Relaxed structures: Cmcm ZrSi2(010) on Fm-3m CrN(100)

5 cells of ZrSi2(010) on 4 of CrN(100), with [20-1] along [001]; the film is strained by +2.6% and −0.5% in the plane and −0.6% along its normal. The learned potential PET-MAD placed the film on the substrate, for up to three pairs of terminations. DFT then relaxed up to 6 Å on each side of the interface, with the rest of the substrate held and the rest of the film rigid, and the same atoms of each slab alone.

The interface (88 Cr, 88 N, 40 Si and 20 Zr atoms), relaxed in r2SCAN+rVV10:
236
Lattice="5.9706 5.7655 0 -5.9706 5.7655 0 0 0 50.4" pbc="T T F"
Cr 0 1.839 7.336
N -1.493 3.28 7.336
N 1.493 3.28 7.336
Cr -2.985 4.722 7.336
Cr 0 4.722 7.336
Cr 2.985 4.721 7.336
N -4.478 6.163 7.336
N -1.493 6.163 7.336
N 1.493 6.163 7.336
N 4.478 6.163 7.336
Cr -2.985 7.604 7.336
Cr 0 7.604 7.336
Cr 2.985 7.604 7.336
N -1.493 9.046 7.336
N 1.493 9.046 7.336
Cr 0 10.487 7.336
N 0 1.943 9.409
Cr -1.493 3.385 9.409
Cr 1.493 3.385 9.409
N -2.985 4.826 9.409
N 0 4.826 9.409
N 2.985 4.826 9.409
Cr -4.478 6.267 9.409
Cr -1.493 6.267 9.409
Cr 1.493 6.267 9.409
Cr 4.478 6.267 9.409
N -2.985 7.709 9.409
N 0 7.709 9.409
N 2.985 7.709 9.409
Cr -1.493 9.15 9.409
Cr 1.493 9.15 9.409
N 0 10.591 9.409
Cr 0 2.048 11.481
N -1.493 3.489 11.481
N 1.493 3.489 11.481
Cr -2.985 4.93 11.481
Cr 0 4.93 11.481
Cr 2.985 4.93 11.481
N -4.478 6.372 11.481
N -1.493 6.372 11.481
N 1.493 6.372 11.481
N 4.478 6.372 11.481
Cr -2.985 7.813 11.481
Cr 0 7.813 11.481
Cr 2.985 7.813 11.481
N -1.493 9.254 11.481
N 1.493 9.254 11.481
Cr 0 10.696 11.481
N 0 2.152 13.553
Cr -1.493 3.593 13.553
Cr 1.493 3.593 13.553
N -2.985 5.035 13.553
N 0 5.035 13.553
N 2.985 5.035 13.553
Cr -4.478 6.476 13.553
Cr -1.493 6.476 13.553
Cr 1.493 6.476 13.553
Cr 4.478 6.476 13.553
N -2.985 7.918 13.553
N 0 7.918 13.553
N 2.985 7.918 13.553
Cr -1.493 9.359 13.553
Cr 1.493 9.359 13.553
N 0 10.8 13.553
Cr 0 2.256 15.626
N -1.493 3.698 15.626
N 1.493 3.698 15.626
Cr -2.985 5.139 15.626
Cr 0 5.139 15.626
Cr 2.985 5.139 15.626
N -4.478 6.581 15.626
N -1.493 6.581 15.626
N 1.493 6.581 15.626
N 4.478 6.58 15.626
Cr -2.985 8.022 15.626
Cr 0 8.022 15.626
Cr 2.985 8.022 15.626
N -1.493 9.463 15.626
N 1.493 9.463 15.626
Cr 0 10.905 15.626
N 0 2.361 17.698
Cr -1.493 3.802 17.698
Cr 1.493 3.802 17.698
N -2.985 5.244 17.698
N 0 5.244 17.698
N 2.985 5.244 17.698
Cr -4.478 6.685 17.698
Cr -1.493 6.685 17.698
Cr 1.493 6.685 17.698
Cr 4.478 6.685 17.698
N -2.985 8.126 17.698
N 0 8.126 17.698
N 2.985 8.126 17.698
Cr -1.493 9.568 17.698
Cr 1.493 9.568 17.698
N 0 11.009 17.698
Cr 0 2.465 19.77
N -1.493 3.907 19.77
N 1.493 3.907 19.77
Cr -2.985 5.348 19.77
Cr 0 5.348 19.77
Cr 2.985 5.348 19.77
N -4.478 6.789 19.77
N -1.493 6.789 19.77
N 1.493 6.789 19.77
N 4.478 6.789 19.77
Cr -2.985 8.231 19.77
Cr 0 8.231 19.77
Cr 2.985 8.231 19.77
N -1.493 9.672 19.77
N 1.493 9.672 19.77
Cr 0 11.113 19.77
N 0 2.57 21.843
Cr -1.493 4.011 21.843
Cr 1.493 4.011 21.843
N -2.985 5.452 21.843
N 0 5.452 21.843
N 2.985 5.452 21.843
Cr -4.478 6.894 21.843
Cr -1.493 6.894 21.843
Cr 1.493 6.894 21.843
Cr 4.478 6.894 21.843
N -2.985 8.335 21.843
N 0 8.335 21.843
N 2.985 8.335 21.843
Cr -1.493 9.776 21.843
Cr 1.493 9.776 21.843
N 0 11.218 21.843
Cr -0.005 2.681 23.899
N -1.495 4.115 23.899
N 1.493 4.112 23.901
Cr -2.982 5.562 23.9
Cr 0.001 5.556 23.915
Cr 2.985 5.557 23.9
N -4.479 6.998 23.919
N -1.492 6.998 23.9
N 1.495 6.996 23.899
N 4.478 6.996 23.924
Cr -2.984 8.442 23.91
Cr 0.004 8.435 23.905
Cr 2.984 8.441 23.915
N -1.492 9.877 23.921
N 1.495 9.879 23.925
Cr 0.001 11.323 23.92
N -0.012 2.773 25.967
Cr -1.482 4.216 25.982
Cr 1.49 4.218 25.974
N 2.988 5.642 25.959
N -2.988 5.667 25.961
N 0.001 5.663 25.987
Cr -4.496 7.116 25.975
Cr -1.497 7.09 25.97
Cr 1.492 7.089 25.979
Cr 4.467 7.085 25.988
N -2.989 8.544 25.996
N 0.013 8.539 25.959
N 2.991 8.543 26
Cr -1.475 9.964 25.978
Cr 1.509 9.991 25.981
N 0.002 11.426 25.982
Cr 0.008 3.029 27.962
N -1.488 4.323 28.043
N 1.514 4.343 28.049
Cr -2.91 5.81 27.962
Cr 2.882 5.777 27.96
N -1.507 7.204 28.048
Cr 0.021 8.559 27.99
Cr -0.004 0.008 28.089
N 1.452 1.501 28.089
Cr -2.978 2.893 28.077
Cr 2.992 2.889 28.066
N -4.418 4.37 28.112
N 1.484 7.226 28.053
N 4.42 7.155 28.107
N -1.45 10.033 28.081
Cr -0.009 5.779 28.151
Si 1.169 2.003 29.879
Si -3.871 4.682 29.904
Si 3.894 6.846 29.896
Si -1.188 9.543 29.876
Zr -1.265 3.5 30.784
Zr 2.334 4.553 30.784
Si 0 5.766 30.774
Zr -2.339 6.975 30.785
Zr 1.275 8.026 30.776
Zr -5.965 5.763 31.144
Si 2.988 8.64 32.946
Si -0.608 1.785 33.025
Si 0.587 4.026 32.96
Si -1.798 5.193 32.969
Si 4.119 5.185 32.998
Si -4.111 6.337 32.998
Si 1.805 6.325 32.97
Si -0.58 7.494 32.96
Si -2.982 8.644 32.96
Si 0.617 9.731 33.022
Zr 1.198 2.3 35.128
Zr -3.579 4.607 35.128
Zr 0.004 5.76 35.128
Zr 3.586 6.913 35.128
Zr -1.19 9.219 35.128
Si -1.19 3.453 35.903
Si 2.393 4.606 35.903
Si -2.384 6.912 35.903
Si 1.199 8.065 35.903
Si 0.005 11.524 35.903
Si -0.591 1.724 37.451
Si -1.785 5.183 37.451
Si 1.798 6.336 37.451
Si -2.979 8.642 37.451
Si 0.603 9.796 37.451
Zr -2.98 2.877 38.228
Zr 0.602 4.03 38.228
Zr 4.185 5.183 38.228
Zr -4.174 6.336 38.228
Zr -0.592 7.489 38.228
Si 1.201 2.3 40.383
Si -1.189 3.457 40.365
Si -3.576 4.606 40.383
Si 2.393 4.61 40.365
Si -5.966 5.764 40.365
Si 0.007 5.759 40.383
Si -2.384 6.917 40.365
Si 3.589 6.913 40.383
Si 1.199 8.07 40.365
Si -1.187 9.219 40.383
Zr -0.594 1.724 42.482
Zr -1.788 5.183 42.482
Zr 1.795 6.336 42.482
Zr -2.982 8.643 42.482
Zr 0.601 9.796 42.482
Si 0.601 4.03 43.024
Si 4.183 5.183 43.024
Si -4.175 6.336 43.024
Si -0.593 7.489 43.024
Si 2.989 8.642 43.024

The strained slab of Cmcm ZrSi2(010) alone (40 Si and 20 Zr atoms), relaxed in r2SCAN+rVV10:
60
Lattice="5.9706 5.7655 0 -5.9706 5.7655 0 0 0 25.92" pbc="T T F"
Si 1.204 2.286 6.724
Si -3.572 4.593 6.718
Si 0.011 5.745 6.724
Si 3.593 6.898 6.72
Si -1.183 9.204 6.721
Zr -1.185 3.439 7.212
Zr 2.399 4.592 7.212
Zr -2.378 6.898 7.212
Zr 1.205 8.052 7.212
Zr 0.01 11.51 7.212
Si -0.587 1.71 9.331
Si 0.608 4.016 9.305
Si -1.781 5.169 9.331
Si 4.19 5.168 9.304
Si -4.168 6.322 9.304
Si 1.801 6.322 9.331
Si -0.586 7.475 9.305
Si -2.975 8.628 9.331
Si 2.996 8.628 9.304
Si 0.607 9.781 9.331
Zr 1.204 2.286 11.448
Zr -3.572 4.592 11.448
Zr 0.01 5.745 11.448
Zr 3.593 6.898 11.448
Zr -1.184 9.204 11.448
Si -1.183 3.438 12.224
Si 2.399 4.591 12.224
Si -2.377 6.897 12.224
Si 1.205 8.05 12.224
Si 0.011 11.51 12.224
Si -0.584 1.709 13.772
Si -1.778 5.168 13.772
Si 1.804 6.322 13.772
Si -2.973 8.628 13.772
Si 0.61 9.781 13.772
Zr 0.609 4.015 14.549
Zr 4.191 5.168 14.549
Zr -4.168 6.321 14.549
Zr -0.585 7.475 14.549
Zr 2.997 8.628 14.549
Si 1.207 2.285 16.703
Si -1.183 3.443 16.685
Si -3.569 4.592 16.703
Si 2.399 4.596 16.685
Si 0.013 5.745 16.703
Si -2.377 6.902 16.685
Si 3.595 6.898 16.703
Si 1.205 8.055 16.685
Si -1.181 9.204 16.703
Si 0.011 11.514 16.685
Zr -0.587 1.709 18.803
Zr -1.781 5.169 18.803
Zr 1.801 6.322 18.803
Zr -2.976 8.628 18.803
Zr 0.607 9.781 18.803
Si 0.607 4.015 19.344
Si 4.19 5.168 19.344
Si -4.169 6.321 19.344
Si -0.587 7.474 19.344
Si 2.996 8.627 19.344

The interface (88 Cr, 88 N, 40 Si and 20 Zr atoms), relaxed in r2SCAN+rVV10:
236
Lattice="5.9706 5.7655 0 -5.9706 5.7655 0 0 0 50.4" pbc="T T F"
Cr 0 1.839 7.36
N -1.493 3.28 7.36
N 1.493 3.28 7.36
Cr -2.985 4.722 7.36
Cr 0 4.722 7.36
Cr 2.985 4.721 7.36
N -4.478 6.163 7.36
N -1.493 6.163 7.36
N 1.493 6.163 7.36
N 4.478 6.163 7.36
Cr -2.985 7.604 7.36
Cr 0 7.604 7.36
Cr 2.985 7.604 7.36
N -1.493 9.046 7.36
N 1.493 9.046 7.36
Cr 0 10.487 7.36
N 0 1.943 9.432
Cr -1.493 3.385 9.432
Cr 1.493 3.385 9.432
N -2.985 4.826 9.432
N 0 4.826 9.432
N 2.985 4.826 9.432
Cr -4.478 6.267 9.432
Cr -1.493 6.267 9.432
Cr 1.493 6.267 9.432
Cr 4.478 6.267 9.432
N -2.985 7.709 9.432
N 0 7.709 9.432
N 2.985 7.709 9.432
Cr -1.493 9.15 9.432
Cr 1.493 9.15 9.432
N 0 10.591 9.432
Cr 0 2.048 11.505
N -1.493 3.489 11.505
N 1.493 3.489 11.505
Cr -2.985 4.93 11.505
Cr 0 4.93 11.505
Cr 2.985 4.93 11.505
N -4.478 6.372 11.505
N -1.493 6.372 11.505
N 1.493 6.372 11.505
N 4.478 6.372 11.505
Cr -2.985 7.813 11.505
Cr 0 7.813 11.505
Cr 2.985 7.813 11.505
N -1.493 9.254 11.505
N 1.493 9.254 11.505
Cr 0 10.696 11.505
N 0 2.152 13.577
Cr -1.493 3.593 13.577
Cr 1.493 3.593 13.577
N -2.985 5.035 13.577
N 0 5.035 13.577
N 2.985 5.035 13.577
Cr -4.478 6.476 13.577
Cr -1.493 6.476 13.577
Cr 1.493 6.476 13.577
Cr 4.478 6.476 13.577
N -2.985 7.918 13.577
N 0 7.918 13.577
N 2.985 7.918 13.577
Cr -1.493 9.359 13.577
Cr 1.493 9.359 13.577
N 0 10.8 13.577
Cr 0 2.256 15.649
N -1.493 3.698 15.649
N 1.493 3.698 15.649
Cr -2.985 5.139 15.649
Cr 0 5.139 15.649
Cr 2.985 5.139 15.649
N -4.478 6.581 15.649
N -1.493 6.581 15.649
N 1.493 6.581 15.649
N 4.478 6.58 15.649
Cr -2.985 8.022 15.649
Cr 0 8.022 15.649
Cr 2.985 8.022 15.649
N -1.493 9.463 15.649
N 1.493 9.463 15.649
Cr 0 10.905 15.649
N 0 2.361 17.722
Cr -1.493 3.802 17.722
Cr 1.493 3.802 17.722
N -2.985 5.244 17.722
N 0 5.244 17.722
N 2.985 5.244 17.722
Cr -4.478 6.685 17.722
Cr -1.493 6.685 17.722
Cr 1.493 6.685 17.722
Cr 4.478 6.685 17.722
N -2.985 8.126 17.722
N 0 8.126 17.722
N 2.985 8.126 17.722
Cr -1.493 9.568 17.722
Cr 1.493 9.568 17.722
N 0 11.009 17.722
Cr 0 2.465 19.794
N -1.493 3.907 19.794
N 1.493 3.907 19.794
Cr -2.985 5.348 19.794
Cr 0 5.348 19.794
Cr 2.985 5.348 19.794
N -4.478 6.789 19.794
N -1.493 6.789 19.794
N 1.493 6.789 19.794
N 4.478 6.789 19.794
Cr -2.985 8.231 19.794
Cr 0 8.231 19.794
Cr 2.985 8.231 19.794
N -1.493 9.672 19.794
N 1.493 9.672 19.794
Cr 0 11.113 19.794
N 0 2.57 21.866
Cr -1.493 4.011 21.866
Cr 1.493 4.011 21.866
N -2.985 5.452 21.866
N 0 5.452 21.866
N 2.985 5.452 21.866
Cr -4.478 6.894 21.866
Cr -1.493 6.894 21.866
Cr 1.493 6.894 21.866
Cr 4.478 6.894 21.866
N -2.985 8.335 21.866
N 0 8.335 21.866
N 2.985 8.335 21.866
Cr -1.493 9.776 21.866
Cr 1.493 9.776 21.866
N 0 11.218 21.866
Cr -0.012 2.675 23.931
N -1.496 4.123 23.946
N 1.479 4.113 23.92
Cr -2.986 5.566 23.943
Cr -0.013 5.577 23.908
Cr 2.98 5.553 23.909
N -1.504 7.009 23.936
N 1.493 7.005 23.874
N 4.482 6.992 23.94
Cr -2.996 8.449 23.932
Cr 2.991 8.447 23.93
Cr 0.005 8.456 23.923
N -1.494 9.881 23.935
Cr 0.002 11.317 23.942
N -4.484 6.994 23.963
N 1.5 9.89 23.954
N 2.974 5.643 25.924
N -0.021 5.682 25.943
Cr 1.507 7.115 25.917
N -0.025 2.76 26.014
Cr -1.494 4.234 26.033
Cr 1.439 4.211 25.979
Cr 4.478 7.049 26.01
Cr -4.496 7.093 26.043
Cr -1.514 7.148 26.003
N 3.013 8.548 25.974
N -3.021 8.552 26.015
N 0.008 8.565 25.962
Cr -1.492 9.958 26.02
Cr 1.525 9.996 26.043
N -2.978 5.679 26.07
N 0.004 11.405 26.064
Cr 2.863 5.709 27.918
Cr -0.017 6.013 27.892
N 1.527 7.242 27.883
Cr 3.054 8.537 28.007
Cr 0.121 8.684 27.973
Cr -0.054 2.914 28.052
Cr 2.901 2.966 28.06
N 1.337 4.372 28.071
N 4.417 7.081 28.144
N -1.492 7.359 28.108
N -1.521 10.052 28.138
N 1.432 1.445 28.182
N -4.346 4.302 28.166
N -1.417 4.416 28.178
Cr -2.933 5.843 28.16
Cr -0.046 11.462 28.166
Zr -3.793 3.898 30.327
Zr -0.026 4.844 30.253
Zr 3.641 6.303 30.324
Zr -1.291 8.409 30.258
Zr 1.196 1.569 30.371
Si 1.107 7.277 30.801
Si -1.256 2.727 31.044
Si 2.4 3.884 30.954
Si -2.433 6.116 31
Si -0.093 10.802 31.041
Si 1.737 5.616 32.491
Si -3.026 7.893 32.532
Si 0.513 8.995 32.504
Si -0.64 0.997 32.6
Si -1.876 4.424 32.579
Zr 0.553 3.308 33.346
Zr 4.122 4.444 33.345
Zr -4.254 5.576 33.34
Zr -0.649 6.719 33.34
Zr 2.907 7.888 33.355
Si 1.128 1.55 35.477
Si -1.258 2.703 35.466
Si -3.649 3.856 35.477
Si 2.325 3.856 35.466
Si -0.067 5.009 35.477
Si -2.452 6.162 35.466
Si 3.516 6.162 35.477
Si 1.131 7.316 35.466
Si -1.261 8.468 35.477
Si -0.064 10.775 35.466
Zr -0.662 0.974 37.601
Zr -1.857 4.434 37.601
Zr 1.726 5.587 37.601
Zr -3.051 7.893 37.601
Zr 0.532 9.046 37.601
Si 0.532 3.28 38.376
Si 4.115 4.433 38.376
Si -4.244 5.586 38.376
Si -0.662 6.739 38.376
Si 2.921 7.892 38.376
Si 1.13 1.548 39.941
Si -3.646 3.854 39.941
Si -0.064 5.007 39.941
Si 3.518 6.16 39.941
Si -1.258 8.466 39.941
Zr -1.26 2.699 40.659
Zr 2.323 3.852 40.659
Zr -2.454 6.158 40.659
Zr 1.128 7.311 40.659
Zr -0.066 10.771 40.659
Si -0.665 0.974 42.826
Si 0.532 3.273 42.813
Si -1.859 4.433 42.826
Si 4.114 4.426 42.813
Si -4.245 5.579 42.813
Si 1.723 5.586 42.826
Si -0.662 6.732 42.813
Si -3.053 7.892 42.826
Si 2.92 7.885 42.813
Si 0.529 9.045 42.826

The strained slab of Cmcm ZrSi2(010) alone (40 Si and 20 Zr atoms), relaxed in r2SCAN+rVV10:
60
Lattice="5.9706 5.7655 0 -5.9706 5.7655 0 0 0 25.6" pbc="T T F"
Zr 0.85 1.456 6.607
Zr -0.344 4.916 6.607
Zr 3.238 6.069 6.607
Zr -1.539 8.375 6.607
Zr 2.044 9.528 6.607
Si -1.539 2.609 6.92
Si 2.044 3.762 6.92
Si -2.733 6.069 6.92
Si 0.849 7.222 6.92
Si -0.345 10.681 6.92
Si -2.135 4.339 8.634
Si 1.448 5.492 8.634
Si 5.03 6.645 8.634
Si -3.329 7.798 8.634
Si 0.253 8.951 8.634
Zr 0.254 3.185 9.51
Zr 3.836 4.338 9.51
Zr -4.523 5.492 9.51
Zr -0.94 6.645 9.51
Zr 2.642 7.798 9.51
Si 0.849 1.454 11.625
Si -1.536 2.608 11.614
Si 2.046 3.761 11.614
Si -0.345 4.913 11.625
Si -2.73 6.067 11.614
Si 3.237 6.066 11.625
Si 0.852 7.22 11.614
Si -1.539 8.373 11.625
Si 2.043 9.526 11.625
Si -0.342 10.679 11.614
Zr -2.135 4.338 13.749
Zr 1.447 5.491 13.749
Zr 5.03 6.644 13.749
Zr -3.329 7.797 13.749
Zr 0.253 8.951 13.749
Si 0.254 3.184 14.525
Si 3.837 4.337 14.525
Si -4.522 5.491 14.525
Si -0.94 6.644 14.525
Si 2.642 7.797 14.525
Si 0.852 1.452 16.09
Si -0.342 4.912 16.09
Si 3.24 6.065 16.09
Si -1.537 8.371 16.09
Si 2.046 9.524 16.09
Zr -1.538 2.604 16.807
Zr 2.044 3.757 16.807
Zr -2.732 6.063 16.807
Zr 0.85 7.216 16.807
Zr -0.344 10.675 16.807
Si 0.254 3.178 18.962
Si -2.138 4.338 18.975
Si 3.836 4.33 18.962
Si -4.523 5.484 18.962
Si 1.445 5.491 18.975
Si -0.941 6.637 18.962
Si 5.027 6.644 18.975
Si -3.332 7.797 18.975
Si 2.642 7.79 18.962
Si 0.251 8.95 18.975

The interface (88 Cr, 88 N, 40 Si and 20 Zr atoms), relaxed in r2SCAN+rVV10:
236
Lattice="5.9706 5.7655 0 -5.9706 5.7655 0 0 0 50.4" pbc="T T F"
Cr 0 1.839 7.382
N -1.493 3.28 7.382
N 1.493 3.28 7.382
Cr -2.985 4.722 7.382
Cr 0 4.722 7.382
Cr 2.985 4.721 7.382
N -4.478 6.163 7.382
N -1.493 6.163 7.382
N 1.493 6.163 7.382
N 4.478 6.163 7.382
Cr -2.985 7.604 7.382
Cr 0 7.604 7.382
Cr 2.985 7.604 7.382
N -1.493 9.046 7.382
N 1.493 9.046 7.382
Cr 0 10.487 7.382
N 0 1.943 9.454
Cr -1.493 3.385 9.454
Cr 1.493 3.385 9.454
N -2.985 4.826 9.454
N 0 4.826 9.454
N 2.985 4.826 9.454
Cr -4.478 6.267 9.454
Cr -1.493 6.267 9.454
Cr 1.493 6.267 9.454
Cr 4.478 6.267 9.454
N -2.985 7.709 9.454
N 0 7.709 9.454
N 2.985 7.709 9.454
Cr -1.493 9.15 9.454
Cr 1.493 9.15 9.454
N 0 10.591 9.454
Cr 0 2.048 11.527
N -1.493 3.489 11.527
N 1.493 3.489 11.527
Cr -2.985 4.93 11.527
Cr 0 4.93 11.527
Cr 2.985 4.93 11.527
N -4.478 6.372 11.527
N -1.493 6.372 11.527
N 1.493 6.372 11.527
N 4.478 6.372 11.527
Cr -2.985 7.813 11.527
Cr 0 7.813 11.527
Cr 2.985 7.813 11.527
N -1.493 9.254 11.527
N 1.493 9.254 11.527
Cr 0 10.696 11.527
N 0 2.152 13.599
Cr -1.493 3.593 13.599
Cr 1.493 3.593 13.599
N -2.985 5.035 13.599
N 0 5.035 13.599
N 2.985 5.035 13.599
Cr -4.478 6.476 13.599
Cr -1.493 6.476 13.599
Cr 1.493 6.476 13.599
Cr 4.478 6.476 13.599
N -2.985 7.918 13.599
N 0 7.918 13.599
N 2.985 7.918 13.599
Cr -1.493 9.359 13.599
Cr 1.493 9.359 13.599
N 0 10.8 13.599
Cr 0 2.256 15.671
N -1.493 3.698 15.671
N 1.493 3.698 15.671
Cr -2.985 5.139 15.671
Cr 0 5.139 15.671
Cr 2.985 5.139 15.671
N -4.478 6.581 15.671
N -1.493 6.581 15.671
N 1.493 6.581 15.671
N 4.478 6.58 15.671
Cr -2.985 8.022 15.671
Cr 0 8.022 15.671
Cr 2.985 8.022 15.671
N -1.493 9.463 15.671
N 1.493 9.463 15.671
Cr 0 10.905 15.671
N 0 2.361 17.744
Cr -1.493 3.802 17.744
Cr 1.493 3.802 17.744
N -2.985 5.244 17.744
N 0 5.244 17.744
N 2.985 5.244 17.744
Cr -4.478 6.685 17.744
Cr -1.493 6.685 17.744
Cr 1.493 6.685 17.744
Cr 4.478 6.685 17.744
N -2.985 8.126 17.744
N 0 8.126 17.744
N 2.985 8.126 17.744
Cr -1.493 9.568 17.744
Cr 1.493 9.568 17.744
N 0 11.009 17.744
Cr 0 2.465 19.816
N -1.493 3.907 19.816
N 1.493 3.907 19.816
Cr -2.985 5.348 19.816
Cr 0 5.348 19.816
Cr 2.985 5.348 19.816
N -4.478 6.789 19.816
N -1.493 6.789 19.816
N 1.493 6.789 19.816
N 4.478 6.789 19.816
Cr -2.985 8.231 19.816
Cr 0 8.231 19.816
Cr 2.985 8.231 19.816
N -1.493 9.672 19.816
N 1.493 9.672 19.816
Cr 0 11.113 19.816
N 0 2.57 21.888
Cr -1.493 4.011 21.888
Cr 1.493 4.011 21.888
N -2.985 5.452 21.888
N 0 5.452 21.888
N 2.985 5.452 21.888
Cr -4.478 6.894 21.888
Cr -1.493 6.894 21.888
Cr 1.493 6.894 21.888
Cr 4.478 6.894 21.888
N -2.985 8.335 21.888
N 0 8.335 21.888
N 2.985 8.335 21.888
Cr -1.493 9.776 21.888
Cr 1.493 9.776 21.888
N 0 11.218 21.888
Cr -2.985 5.569 23.95
Cr 2.992 5.563 23.948
N -1.495 6.999 23.925
N 1.492 6.998 23.915
N 4.483 7.002 23.92
N -1.491 9.887 23.916
Cr 0.004 2.678 23.961
N -1.492 4.112 23.997
N 1.493 4.115 23.994
Cr -0.005 5.564 23.955
N -4.471 7.001 23.982
Cr -2.979 8.45 23.957
Cr 0.003 8.442 23.952
Cr 2.985 8.433 23.96
N 1.5 9.883 23.984
Cr 0.001 11.324 23.956
Cr -1.494 4.208 26.041
Cr 1.5 4.248 26.016
N -0.009 5.648 26.034
N 2.978 5.668 26.022
Cr -4.465 7.127 26.041
Cr -1.491 7.133 26.004
Cr 1.482 7.103 25.988
Cr 4.498 7.115 25.998
N -2.998 8.568 26.036
N 0.002 8.565 25.993
N 2.981 8.555 26.031
Cr -1.495 9.994 26.004
Cr 1.494 9.992 26.028
N 0.026 11.441 26.017
N 0.029 2.798 26.053
N -2.975 5.646 26.063
N -1.455 1.482 27.953
N 4.504 4.381 27.971
Cr -2.929 5.838 28.045
N -1.494 7.238 27.978
N 1.451 7.2 27.96
Cr 5.878 5.781 28.091
Cr -0.025 5.877 28.116
Cr 3.013 5.883 28.095
Cr 2.96 8.466 28.115
Cr 0.009 8.616 28.1
Cr 0.003 2.903 28.157
N -4.421 7.228 28.188
Cr -2.848 8.75 28.181
N -4.466 4.339 28.269
N -1.571 4.254 28.338
N 1.538 4.407 28.429
Si -4.483 6.877 29.951
Si -1.905 3.802 30.143
Si -4.397 4.375 30.08
Si 1.519 4.83 30.232
Si 2.885 7.125 30.435
Si 5.055 5.901 30.545
Si -0.582 6.011 30.539
Si 0.16 8.271 30.6
Si -1.987 9.39 30.565
Si 0.188 2.82 30.709
Zr -2.595 5.419 32.294
Zr -1.429 1.972 32.607
Zr 2.16 3.177 32.561
Zr 1.067 6.623 32.598
Zr -0.213 10.048 32.631
Si -0.219 4.32 33.315
Si 3.383 5.433 33.341
Si -4.942 6.604 33.305
Si -1.44 7.726 33.276
Si 2.219 8.948 33.32
Si 0.4 2.571 34.868
Si -4.376 4.877 34.868
Si -0.794 6.03 34.868
Si 2.788 7.183 34.868
Si -1.988 9.489 34.868
Zr -1.989 3.724 35.645
Zr 1.593 4.877 35.645
Zr 5.176 6.03 35.645
Zr -3.183 7.183 35.645
Zr 0.399 8.336 35.645
Si -1.395 1.993 37.778
Si 2.188 3.146 37.778
Si -0.198 4.3 37.768
Si -2.589 5.452 37.778
Si 3.385 5.453 37.768
Si -4.974 6.606 37.768
Si 0.993 6.605 37.778
Si -1.392 7.759 37.768
Si 2.191 8.912 37.768
Si -0.201 10.065 37.778
Zr 0.398 2.572 39.878
Zr -4.379 4.878 39.878
Zr -0.796 6.031 39.878
Zr 2.786 7.185 39.878
Zr -1.99 9.491 39.878
Si -1.99 3.725 40.763
Si 1.593 4.878 40.763
Si 5.175 6.031 40.763
Si -3.184 7.184 40.763
Si 0.398 8.337 40.763
Si -1.398 1.997 42.461
Si 2.184 3.15 42.461
Si -2.592 5.457 42.461
Si 0.99 6.61 42.461
Si -0.204 10.069 42.461
Zr -0.205 4.303 42.767
Zr 3.378 5.456 42.767
Zr -4.981 6.609 42.767
Zr -1.399 7.762 42.767
Zr 2.184 8.915 42.767

The strained slab of Cmcm ZrSi2(010) alone (40 Si and 20 Zr atoms), relaxed in r2SCAN+rVV10:
60
Lattice="5.9706 5.7655 0 -5.9706 5.7655 0 0 0 25.92" pbc="T T F"
Si 0.435 3.35 6.388
Si -4.08 4.741 6.462
Si 4.873 6.171 6.921
Si -1.849 4.002 6.978
Si 1.653 5.349 6.996
Si 2.886 7.487 7.011
Si -1.694 9.727 7.014
Si -0.513 6.343 7.081
Si 0.441 8.623 7.053
Si 1.125 1.149 7.269
Zr 2.301 3.458 8.998
Zr -1.274 2.292 9.112
Zr -2.439 5.747 9.059
Zr 1.147 6.93 9.236
Zr -0.055 10.402 9.168
Si -0.056 4.613 9.791
Si 3.519 5.752 9.815
Si -1.284 8.07 9.772
Si 2.341 9.23 9.832
Si 1.158 1.169 9.878
Si 0.529 2.879 11.387
Si 4.112 4.032 11.387
Si -4.247 5.185 11.387
Si -0.665 6.338 11.387
Si 2.918 7.491 11.387
Zr -1.86 4.032 12.164
Zr 1.722 5.185 12.164
Zr 5.305 6.338 12.164
Zr -3.054 7.491 12.164
Zr 0.528 8.644 12.164
Si 1.125 1.149 14.287
Si -1.266 2.301 14.297
Si 2.317 3.454 14.297
Si -0.069 4.608 14.287
Si -2.46 5.76 14.297
Si 3.514 5.761 14.287
Si 1.123 6.914 14.297
Si -1.263 8.067 14.287
Si 2.32 9.22 14.287
Si -0.072 10.373 14.297
Zr 0.527 2.88 16.397
Zr 4.109 4.033 16.397
Zr -4.25 5.187 16.397
Zr -0.667 6.34 16.397
Zr 2.915 7.493 16.397
Si -1.861 4.033 17.282
Si 1.722 5.186 17.282
Si 5.304 6.339 17.282
Si -3.055 7.492 17.282
Si 0.528 8.645 17.282
Si -1.269 2.305 18.98
Si 2.313 3.458 18.98
Si -2.463 5.765 18.98
Si 1.119 6.918 18.98
Si -0.075 10.377 18.98
Zr 1.119 1.152 19.287
Zr -0.076 4.611 19.287
Zr 3.507 5.764 19.287
Zr -1.27 8.07 19.287
Zr 2.313 9.223 19.287
